Relaxed structures from a DFT study of these cases:
- an In vacancy near the interface of amorphous HfO2 on amorphous In3GaZn2O8
- an In vacancy with added 3 H near the interface of amorphous HfO2 on amorphous In3GaZn2O8

They can include metastable forms and reference structures, such as a clean host or a free molecule. Learned potentials proposed many of the starting structures, and made any amorphous part.

A periodic cell (Ga10H3Hf40In29O160Zn20), relaxed in r2SCAN:
262
Lattice="11 0 0 0 11 0 0 0 26.6804" pbc="T T T"
O 4.344 5.742 0.319
In 1.718 9.253 0.267
O 5.066 0.005 0.511
Ga 0.83 4.079 0.741
O 3.469 8.26 0.716
O 10.498 5.387 0.903
In 9.619 1.83 0.951
Zn 5.048 1.869 1.087
O 0.398 7.78 1.123
O 7.001 5.293 1.414
Zn 6.896 7.379 1.414
O 7.41 9.652 1.474
O 8.844 7.335 1.575
In 9.602 9.381 1.79
O 0.571 2.61 1.909
O 0.686 10.209 1.902
In 1.862 0.951 2.002
O 1.934 5.05 1.972
In 4.852 9.502 1.955
In 3.646 6.502 2.098
Zn 7.206 0.41 2.275
In 8.876 5.252 2.33
O 3.559 2.147 2.425
Zn 5.92 4.109 2.438
Ga 0.723 6.449 2.404
O 9.222 0.4 2.473
O 6.422 2.266 2.495
O 5.376 7.602 2.745
O 9.131 3.187 2.764
O 3.114 10.398 2.932
Zn 3.017 3.795 3.29
O 2.106 7.334 3.287
O 4.59 5.01 3.442
O 5.768 10.703 3.536
O 10.496 5.911 3.66
In 1.519 9.239 3.703
Zn 4.222 0.841 3.843
O 10.246 9.075 3.883
Zn 7.732 2.415 3.963
In 10.976 3.38 3.986
O 7.878 5.607 4.221
O 0.685 1.267 4.251
In 9.933 0.12 4.503
In 5.745 6.564 4.645
In 9.215 7.361 4.663
O 1.837 3.938 4.773
O 7.989 0.668 4.938
O 7.256 8.078 4.871
In 6.62 9.93 5.318
O 3.474 1.33 5.496
O 9.774 3.651 5.647
O 3.817 6.902 5.646
O 7.032 3.066 5.673
Ga 8.068 4.627 5.834
O 1.827 9.282 5.758
In 1.517 1.164 6.237
In 2.56 5.273 6.206
O 6.284 5.459 6.319
O 4.724 9.708 6.32
O 10.635 0.051 6.501
O 9.855 7.941 6.542
Ga 3.344 8.457 6.503
Zn 5.455 3.566 6.846
Ga 4.228 0.4 6.916
In 7.61 1.411 6.956
Zn 0.28 9.171 6.952
O 7.438 10.339 7.208
O 5.546 1.558 7.42
O 3.774 4.193 7.443
O 8.755 5.314 7.446
O 0.942 5.573 7.419
In 10.555 3.986 7.68
O 2.704 0.274 7.917
O 0.831 2.249 7.939
Ga 9.136 7.05 7.94
O 9.045 2.324 8.088
Zn 6.457 5.999 8.118
O 2.916 8.038 8.251
In 10.301 0.582 8.556
O 6.263 4.102 8.839
O 7.52 7.543 8.764
O 0.465 9.759 8.814
Zn 1.48 6.708 9.004
In 7.018 9.668 9.101
O 10.391 7.008 9.282
Zn 5.385 1.295 9.428
Zn 2.132 1.849 9.365
H 4.466 7.122 9.359
In 4.191 4.474 9.509
In 2.599 9.682 9.536
O 5.173 6.496 9.611
O 4.947 10.352 9.62
O 7.256 1.188 9.718
O 9.038 10.036 9.731
In 7.958 3.345 9.752
O 9.973 4.249 9.797
O 3.96 2.428 9.887
O 2.53 5.535 10.102
Ga 10.478 8.798 10.243
O 10.423 1.196 10.518
O 1.264 8.11 10.667
O 2.353 0.341 10.784
Ga 9.734 5.926 10.776
In 6.869 7.073 11.021
O 1.634 2.88 11.207
O 7.911 5.289 11.158
O 6.648 9.106 11.184
In 8.523 0.562 11.259
O 9.124 7.67 11.325
In 10.584 3.041 11.568
H 4.006 8.138 11.606
Ga 5.158 10.144 11.57
O 3.599 9.02 11.651
Zn 0.764 0.402 11.848
O 8.474 2.701 11.763
In 3.557 1.931 11.941
In 2.025 4.818 11.946
O 4.027 4.069 12.099
O 10.852 5.241 12.147
O 10.786 9.724 12.116
O 5.425 0.897 12.239
O 5.322 6.784 12.565
In 1.388 8.38 12.721
H 3.502 6.818 12.76
Zn 8.028 4.224 12.891
In 9.148 8.79 13.097
O 8.054 10.704 13.05
O 10.816 1.533 13.155
Ga 4.983 5.097 13.245
O 2.647 6.597 13.199
O 2.616 0.997 13.586
O 5.214 9.863 13.686
O 6.384 4.085 13.801
O 10.785 7.478 13.816
O 1.273 3.982 13.899
Zn 5.88 8.042 13.986
O 7.742 7.725 14.091
Hf 6.372 0.433 14.221
O 9.181 4.609 14.398
Hf 10.971 5.576 14.356
Zn 3.391 10.378 14.36
Hf 1.201 2.097 14.647
Zn 9.801 0.741 14.684
O 2.273 8.748 14.662
O 4.328 5.338 15.01
O 5.2 1.942 15.103
O 8.096 0.483 15.399
O 0.489 10.96 15.39
Hf 3.171 7.035 15.464
O 10.462 2.478 15.647
Zn 8.286 6.721 15.576
O 4.937 8.009 15.698
Hf 5.803 3.921 15.775
O 1.491 5.938 15.814
O 2.458 2.384 16.22
O 10.002 5.962 16.243
O 5.88 10.783 16.19
O 3.127 10.715 16.305
O 7.475 2.832 16.39
Hf 9.25 3.878 16.425
O 6.943 5.472 16.388
Hf 1.355 9.77 16.675
Hf 4.345 1.216 16.851
O 7.662 7.961 17.061
Hf 5.843 8.966 17.228
Hf 7.794 0.941 17.322
O 4.634 3.429 17.349
O 2.539 7.835 17.32
O 10.821 8.297 17.375
O 0.149 4.137 17.588
Hf 0.637 6.405 17.644
O 9.494 10.702 17.659
Hf 2.036 3.328 17.905
O 9.255 2.104 18.234
O 8.641 4.676 18.211
O 5.946 1.297 18.317
Hf 9.064 8.825 18.34
Hf 7.087 6.041 18.354
O 5.324 7.411 18.443
O 4.51 9.927 18.541
O 7.246 10.054 18.541
O 1.294 10.691 18.477
O 3.364 1.888 18.677
O 2.192 5.201 18.709
O 0.898 2.159 19.121
Hf 10.491 0.585 19.231
O 5.989 4.827 19.343
Hf 5.239 3.015 19.443
Hf 10.062 3.698 19.428
Hf 3.618 8.172 19.383
O 10.688 5.892 19.503
O 8.359 7.208 19.497
O 1.502 7.744 19.762
O 10.021 9.506 20.003
Hf 2.506 0.69 20.098
Hf 5.917 10.733 20.052
O 6.83 2.442 20.502
Hf 1.538 5.799 20.636
O 4.52 1.06 20.734
O 9.826 1.962 20.701
O 8.718 4.514 20.725
O 3.639 6.592 20.654
O 2.73 9.729 20.744
O 5.102 9.065 20.925
O 0.64 0.203 21.008
O 0.489 4.011 21.039
O 4.283 3.705 21.134
Hf 9.304 6.357 21.144
Hf 0.712 9.091 21.2
O 7.346 10.685 21.404
O 2.298 1.943 21.721
O 0.108 6.991 21.886
Hf 7.5 3.486 21.989
Hf 0.313 2.16 22.085
O 8.035 7.619 22.093
Hf 4.404 5.504 22.215
O 6.417 5.205 22.379
O 2.267 5.649 22.531
Hf 3.914 9.147 22.598
Hf 4.151 2.163 22.653
Hf 8.213 9.532 22.668
O 1.97 8.573 22.827
O 10.229 9.405 22.799
O 4.192 0.048 23.118
O 8.863 5.37 23.08
O 6.194 2.367 23.25
O 8.91 2.613 23.27
O 4.809 7.373 23.275
O 4.038 4.061 23.621
O 0.604 0.679 23.726
O 0.443 3.26 23.817
Hf 7.263 6.59 23.801
Hf 1.352 6.873 23.824
O 7.275 8.652 24.265
O 8.62 10.922 24.253
Hf 9.729 4.209 24.542
O 3.216 1.849 24.563
Hf 7.53 1.703 24.672
Hf 10.512 10.251 24.694
O 6.134 0.193 24.919
O 10.934 5.911 24.904
O 3.754 9.206 24.855
O 5.76 5.791 24.992
O 2.804 6.304 25.047
O 0.586 8.505 25.24
Hf 4.126 0.127 25.263
Hf 1.175 1.894 25.273
O 8.045 3.508 25.483
O 8.405 6.264 25.488
Hf 3.858 4.311 25.593
Hf 4.488 7.381 25.584
Hf 7.279 9.893 26.076
O 10.845 0.565 26.205
O 10.596 3.12 26.195
O 9.287 9.149 26.216
O 2.167 3.511 26.283
Zn 6.756 4.678 26.294
O 5.287 3.144 26.358
Hf 10.028 7.112 26.352
O 2.384 0.312 26.51
O 7.93 0.962 26.634
O 6.041 8.288 26.553

A periodic cell (Ga10H3Hf40In29O160Zn20), relaxed in r2SCAN:
262
Lattice="11 0 0 0 11 0 0 0 26.6804" pbc="T T T"
O 4.351 5.746 0.329
In 1.726 9.255 0.258
O 5.076 0.005 0.5
Ga 0.839 4.089 0.743
O 3.476 8.266 0.721
In 9.617 1.843 0.948
O 10.51 5.401 0.91
Zn 5.086 1.866 1.089
O 0.401 7.793 1.125
O 7.011 5.296 1.425
Zn 6.902 7.382 1.419
O 7.406 9.672 1.485
O 8.848 7.345 1.581
In 9.607 9.394 1.785
O 0.594 2.618 1.915
O 0.696 10.225 1.883
In 1.888 0.961 1.979
O 1.946 5.062 1.974
In 4.872 9.511 1.955
In 3.659 6.514 2.111
Zn 7.225 0.413 2.333
In 8.889 5.259 2.339
O 3.587 2.152 2.428
Ga 0.732 6.459 2.404
O 9.238 0.41 2.469
O 6.447 2.274 2.505
Zn 5.933 4.113 2.456
O 9.155 3.197 2.752
O 5.388 7.612 2.755
O 3.13 10.413 2.917
Zn 3.037 3.803 3.274
O 2.111 7.353 3.289
O 4.608 5.022 3.458
O 5.77 10.706 3.556
O 10.507 5.92 3.662
In 1.521 9.263 3.674
Zn 4.222 0.847 3.859
O 10.257 9.091 3.875
Zn 7.764 2.464 3.974
In 0.016 3.366 3.989
O 7.886 5.608 4.236
O 0.715 1.252 4.253
In 9.945 0.133 4.502
In 5.778 6.574 4.655
In 9.239 7.372 4.656
O 1.88 3.942 4.776
O 8 0.697 4.918
O 7.287 8.097 4.857
In 6.638 9.94 5.327
O 3.509 1.304 5.538
O 9.773 3.601 5.619
O 3.834 6.906 5.636
O 7.033 3.101 5.685
O 1.851 9.376 5.726
Ga 8.08 4.649 5.863
In 1.551 1.066 6.235
In 2.649 5.232 6.223
O 6.325 5.528 6.373
O 4.754 9.688 6.356
O 10.639 0.029 6.503
O 9.916 7.906 6.536
Ga 3.337 8.47 6.463
In 7.645 1.437 6.939
Zn 5.51 3.583 6.932
Ga 4.279 0.386 6.963
Zn 0.312 9.162 6.951
O 7.497 10.363 7.188
O 5.588 1.558 7.442
O 8.85 5.283 7.436
O 0.999 5.474 7.408
In 10.587 3.925 7.649
O 3.856 4.277 7.568
O 0.882 2.204 7.923
Ga 9.146 7.024 7.919
O 2.753 0.252 7.964
O 9.096 2.308 8.082
Zn 6.266 6.109 8.162
O 2.747 8.053 8.156
In 10.331 0.575 8.563
O 7.548 7.57 8.708
O 6.364 4.054 8.814
Zn 1.391 6.741 8.839
O 0.486 9.753 8.82
In 7.083 9.697 9.087
Zn 2.198 1.84 9.342
O 10.424 7.005 9.26
Zn 5.47 1.323 9.463
In 2.602 9.65 9.535
In 4.385 4.486 9.641
O 5.054 10.379 9.589
O 7.337 1.199 9.743
O 9.084 10.048 9.737
In 8.045 3.347 9.766
O 10.064 4.223 9.796
O 5.26 6.441 9.811
O 4.012 2.435 9.9
O 2.584 5.696 10.167
Ga 10.502 8.801 10.252
H 3.075 6.505 10.387
O 10.5 1.19 10.526
H 4.365 8.065 10.568
O 1.3 8.124 10.698
O 2.413 0.288 10.833
Ga 9.807 5.889 10.77
In 6.987 7.051 10.901
O 1.707 2.943 11.169
O 8.001 5.262 11.174
O 6.782 9.091 11.191
In 8.593 0.566 11.288
O 9.183 7.638 11.3
O 3.927 8.621 11.253
Ga 5.222 10.057 11.521
In 10.655 3.022 11.606
O 8.541 2.698 11.789
Zn 0.791 0.332 11.868
In 3.568 1.886 11.933
O 4.075 4.116 12.025
In 2.051 4.804 12.092
O 10.76 9.69 12.111
O 5.437 0.853 12.213
O 10.903 5.237 12.153
H 4.614 7.293 12.2
O 5.361 6.819 12.643
In 1.287 8.242 12.768
Zn 8.094 4.229 12.916
In 9.087 8.774 13.068
O 8.066 10.716 13.08
O 10.814 1.468 13.153
Ga 4.952 5.09 13.267
O 2.267 6.441 13.426
O 2.625 0.996 13.592
O 5.127 9.815 13.576
O 6.412 4.161 13.784
O 1.215 3.858 13.925
O 10.648 7.496 13.902
O 7.713 7.695 14.095
Zn 5.902 8.11 14.116
Hf 6.322 0.403 14.204
O 9.264 4.606 14.407
Hf 0.071 5.599 14.384
Zn 3.35 10.356 14.37
O 2.245 8.751 14.618
Zn 9.732 0.687 14.668
Hf 1.156 1.995 14.699
O 4.302 5.297 14.99
O 5.226 1.951 15.073
O 8.021 0.467 15.422
Hf 3.086 6.963 15.374
O 0.438 10.914 15.378
Zn 8.346 6.734 15.583
O 10.408 2.397 15.684
O 4.847 7.97 15.711
Hf 5.838 3.922 15.77
O 1.517 5.812 15.945
O 5.747 10.71 16.098
O 2.453 2.389 16.223
O 10.037 5.971 16.262
O 3.059 10.739 16.302
O 7.497 2.849 16.386
Hf 9.283 3.889 16.416
O 6.947 5.49 16.37
Hf 1.323 9.743 16.691
Hf 4.31 1.23 16.815
O 7.629 7.963 17.054
Hf 5.791 8.947 17.217
Hf 7.796 0.97 17.339
O 4.653 3.427 17.323
O 2.447 7.848 17.28
O 10.768 8.305 17.394
O 0.119 4.107 17.614
Hf 0.633 6.442 17.695
O 9.473 10.711 17.673
Hf 2.005 3.339 17.906
O 8.627 4.676 18.206
O 5.921 1.288 18.27
O 9.229 2.099 18.278
Hf 7.079 6.035 18.343
Hf 9.017 8.836 18.346
O 5.285 7.398 18.439
O 4.475 9.917 18.531
O 7.205 10.062 18.51
O 1.267 10.68 18.484
O 3.352 1.9 18.662
O 2.181 5.183 18.755
O 0.891 2.147 19.135
Hf 10.471 0.581 19.248
O 5.975 4.822 19.33
Hf 5.223 3.011 19.422
Hf 10.038 3.697 19.444
Hf 3.593 8.165 19.384
O 10.671 5.882 19.521
O 8.337 7.208 19.495
O 1.475 7.727 19.745
O 9.994 9.504 20.013
Hf 5.892 10.724 20.037
Hf 2.489 0.691 20.082
O 6.816 2.426 20.475
O 4.505 1.057 20.715
O 9.81 1.959 20.724
O 8.692 4.523 20.73
Hf 1.52 5.787 20.661
O 3.617 6.605 20.678
O 2.708 9.722 20.737
O 5.08 9.058 20.91
O 0.629 0.198 21.015
O 4.289 3.705 21.133
O 0.47 4.007 21.055
Hf 9.287 6.364 21.151
Hf 0.695 9.088 21.199
O 7.324 10.672 21.386
O 2.292 1.943 21.71
O 0.097 6.993 21.894
Hf 7.476 3.473 21.972
Hf 0.308 2.156 22.089
O 8.018 7.63 22.092
Hf 4.402 5.501 22.22
O 6.415 5.203 22.383
Hf 4.141 2.16 22.644
O 2.258 5.639 22.55
Hf 3.903 9.141 22.592
Hf 8.203 9.542 22.667
O 1.961 8.571 22.825
O 10.219 9.408 22.802
O 4.187 0.042 23.107
O 8.867 5.394 23.086
O 6.183 2.361 23.238
O 8.889 2.63 23.267
O 4.81 7.376 23.277
O 4.037 4.06 23.625
O 0.603 0.68 23.728
O 0.431 3.259 23.82
Hf 7.259 6.599 23.804
Hf 1.35 6.875 23.834
O 8.617 10.938 24.245
O 7.274 8.662 24.27
Hf 9.721 4.217 24.54
O 3.21 1.846 24.552
Hf 7.523 1.714 24.672
Hf 10.503 10.259 24.695
O 6.131 0.198 24.909
O 10.932 5.915 24.912
O 3.747 9.207 24.856
O 5.758 5.794 24.997
O 2.804 6.314 25.059
O 0.58 8.511 25.241
Hf 4.125 0.13 25.254
Hf 1.173 1.902 25.272
O 8.046 3.516 25.489
O 8.401 6.273 25.496
Hf 3.868 4.317 25.599
Hf 4.49 7.387 25.593
Hf 7.272 9.911 26.086
O 10.842 0.578 26.203
O 10.6 3.134 26.202
O 9.281 9.162 26.221
O 2.175 3.514 26.284
Zn 6.761 4.689 26.304
O 5.295 3.142 26.352
Hf 10.027 7.12 26.357
O 2.388 0.319 26.504
O 7.931 0.971 26.625
O 6.045 8.293 26.562

A periodic cell (Ga10H3Hf40In29O160Zn20), relaxed in r2SCAN:
262
Lattice="11 0 0 0 11 0 0 0 26.6804" pbc="T T T"
O 4.341 5.74 0.321
In 1.72 9.25 0.261
O 5.072 0.003 0.502
Ga 0.828 4.084 0.742
O 3.469 8.258 0.713
O 10.497 5.391 0.904
In 9.612 1.834 0.95
Zn 5.071 1.866 1.087
O 0.398 7.781 1.124
O 6.999 5.287 1.419
Zn 6.892 7.37 1.413
O 7.401 9.662 1.479
O 8.839 7.335 1.568
In 9.593 9.385 1.786
O 0.576 2.611 1.908
In 4.86 9.5 1.949
O 0.678 10.218 1.881
In 1.869 0.955 1.98
O 1.933 5.053 1.975
In 3.646 6.502 2.103
Zn 7.208 0.402 2.325
In 8.877 5.254 2.333
O 3.567 2.15 2.416
Ga 0.722 6.452 2.408
O 9.22 0.404 2.474
O 6.426 2.261 2.511
Zn 5.927 4.105 2.458
O 9.135 3.188 2.748
O 5.376 7.6 2.746
O 3.115 10.402 2.903
Zn 3.02 3.793 3.284
O 2.105 7.345 3.285
O 4.592 5.011 3.449
O 5.76 10.69 3.551
O 10.493 5.914 3.661
In 1.507 9.255 3.671
Zn 4.218 0.84 3.833
O 10.238 9.075 3.869
Zn 7.755 2.432 3.973
In 10.988 3.361 3.982
O 0.683 1.249 4.242
O 7.869 5.602 4.223
In 9.925 0.113 4.506
In 5.751 6.568 4.647
In 9.221 7.36 4.667
O 1.848 3.934 4.774
O 7.982 0.671 4.938
O 7.265 8.082 4.862
In 6.619 9.925 5.335
O 3.469 1.311 5.49
O 9.754 3.603 5.617
O 3.809 6.89 5.645
O 7.022 3.075 5.673
O 1.819 9.346 5.718
Ga 8.054 4.635 5.847
In 1.514 1.108 6.223
In 2.603 5.231 6.225
O 6.29 5.496 6.344
O 4.716 9.678 6.325
O 10.623 0.03 6.5
O 9.875 7.93 6.544
Ga 3.307 8.456 6.462
Ga 4.228 0.378 6.903
Zn 5.475 3.558 6.86
In 7.607 1.414 6.96
Zn 0.299 9.162 6.963
O 7.434 10.341 7.219
O 5.542 1.53 7.408
O 8.816 5.302 7.409
O 0.973 5.495 7.429
O 3.806 4.192 7.507
In 10.549 3.95 7.647
O 2.716 0.263 7.923
O 0.84 2.227 7.913
Ga 9.09 7.043 7.919
O 9.063 2.306 8.081
Zn 6.26 6.08 8.135
O 2.715 8.078 8.16
In 10.298 0.571 8.553
O 6.346 4.013 8.748
O 7.487 7.548 8.721
O 0.455 9.768 8.83
Zn 1.361 6.771 8.876
In 7.019 9.641 9.113
Zn 2.157 1.848 9.318
O 10.369 7.012 9.253
Zn 5.405 1.271 9.41
In 2.606 9.677 9.534
In 4.365 4.422 9.56
O 4.95 10.341 9.632
O 7.269 1.186 9.72
In 7.997 3.342 9.747
O 5.187 6.357 9.735
O 9.031 10.04 9.742
O 9.994 4.258 9.791
O 3.983 2.413 9.887
O 2.612 5.691 10.113
H 3.257 6.421 10.211
Ga 10.467 8.797 10.244
O 10.434 1.204 10.512
O 1.264 8.097 10.665
O 2.344 0.366 10.77
Ga 9.729 5.933 10.776
In 6.762 7.001 10.979
O 1.659 2.971 11.131
O 7.935 5.288 11.185
O 6.649 9.059 11.204
In 8.532 0.568 11.257
O 9.148 7.675 11.303
In 10.606 3.049 11.55
H 4.008 8.163 11.619
Ga 5.178 10.132 11.575
O 3.589 9.041 11.658
Zn 0.756 0.389 11.833
O 8.496 2.701 11.766
In 3.55 1.916 11.924
In 2.036 4.821 12.012
O 4.035 4.086 12.074
O 10.888 5.258 12.136
O 10.781 9.725 12.121
O 5.426 0.894 12.241
O 5.268 6.795 12.618
In 1.369 8.381 12.725
H 3.537 6.828 12.803
Zn 8.031 4.219 12.894
O 10.838 1.544 13.139
In 9.117 8.778 13.068
O 8.06 10.712 13.051
O 2.648 6.602 13.186
Ga 4.983 5.093 13.264
O 2.62 1.005 13.578
O 5.215 9.866 13.693
O 6.381 4.076 13.804
O 10.77 7.477 13.819
O 1.273 3.977 13.91
Zn 5.884 8.05 14.001
O 7.74 7.73 14.111
Hf 6.37 0.439 14.223
O 9.183 4.608 14.399
Hf 10.966 5.582 14.364
Zn 3.39 10.379 14.354
Zn 9.794 0.741 14.652
Hf 1.198 2.082 14.663
O 2.271 8.746 14.659
O 4.31 5.324 15.02
O 5.196 1.942 15.111
O 8.096 0.492 15.396
O 0.492 10.97 15.38
Hf 3.167 7.04 15.473
O 10.453 2.472 15.639
Zn 8.287 6.724 15.587
O 4.933 8.008 15.71
Hf 5.799 3.919 15.785
O 1.485 5.943 15.815
O 2.458 2.382 16.226
O 9.998 5.962 16.249
O 5.884 10.784 16.194
O 3.124 10.714 16.299
O 7.473 2.834 16.394
Hf 9.25 3.876 16.427
O 6.934 5.476 16.391
Hf 1.349 9.774 16.674
Hf 4.344 1.21 16.858
O 7.659 7.962 17.069
Hf 5.843 8.969 17.235
Hf 7.795 0.941 17.321
O 2.535 7.84 17.32
O 4.631 3.429 17.357
O 10.819 8.3 17.374
O 0.15 4.136 17.586
Hf 0.635 6.408 17.649
O 9.495 10.703 17.657
Hf 2.038 3.33 17.91
O 9.256 2.107 18.23
O 8.639 4.678 18.211
O 5.947 1.299 18.32
Hf 9.063 8.828 18.343
Hf 7.086 6.043 18.359
O 5.323 7.416 18.451
O 4.508 9.936 18.54
O 7.248 10.057 18.545
O 1.293 10.695 18.473
O 3.364 1.886 18.679
O 2.191 5.206 18.709
O 0.899 2.162 19.123
Hf 10.49 0.589 19.23
O 5.987 4.829 19.346
Hf 5.239 3.017 19.447
Hf 10.061 3.702 19.429
Hf 3.617 8.179 19.389
O 10.687 5.894 19.502
O 8.359 7.211 19.5
O 1.5 7.747 19.762
O 10.022 9.51 20.003
Hf 2.505 0.694 20.103
Hf 5.917 10.74 20.055
O 6.83 2.444 20.503
Hf 1.536 5.803 20.639
O 4.52 1.065 20.737
O 9.824 1.965 20.699
O 8.716 4.518 20.723
O 3.637 6.597 20.657
O 2.727 9.733 20.746
O 5.098 9.07 20.925
O 0.638 0.206 21.008
O 0.487 4.015 21.038
O 4.28 3.709 21.135
Hf 9.302 6.359 21.148
Hf 0.709 9.094 21.203
O 7.344 10.688 21.407
O 2.296 1.948 21.722
O 0.107 6.994 21.886
Hf 7.5 3.492 21.991
Hf 0.309 2.164 22.086
O 8.034 7.621 22.095
Hf 4.403 5.508 22.218
O 6.416 5.209 22.381
O 2.265 5.651 22.533
Hf 3.913 9.149 22.602
Hf 4.15 2.169 22.655
Hf 8.211 9.534 22.672
O 1.97 8.575 22.828
O 10.227 9.407 22.8
O 4.186 0.051 23.116
O 8.861 5.372 23.078
O 6.192 2.372 23.247
O 8.911 2.617 23.268
O 4.809 7.376 23.276
O 4.037 4.067 23.623
O 0.601 0.684 23.724
O 0.441 3.265 23.816
Hf 7.261 6.593 23.804
Hf 1.351 6.875 23.827
O 8.621 10.926 24.249
O 7.273 8.656 24.268
Hf 9.726 4.214 24.544
O 3.215 1.856 24.563
Hf 7.529 1.705 24.669
Hf 10.509 10.257 24.696
O 6.133 0.195 24.91
O 10.933 5.914 24.905
O 3.756 9.208 24.855
O 5.759 5.793 24.996
O 2.803 6.308 25.048
O 0.582 8.508 25.24
Hf 4.125 0.132 25.26
Hf 1.172 1.901 25.27
O 8.042 3.512 25.48
O 8.406 6.263 25.487
Hf 3.859 4.31 25.596
Hf 4.488 7.382 25.588
Hf 7.272 9.903 26.083
O 10.842 0.574 26.202
O 10.595 3.125 26.196
O 9.282 9.156 26.218
O 2.165 3.514 26.284
Zn 6.752 4.675 26.299
O 5.288 3.14 26.354
Hf 10.026 7.116 26.354
O 2.382 0.314 26.502
O 7.929 0.966 26.625
O 6.04 8.289 26.559
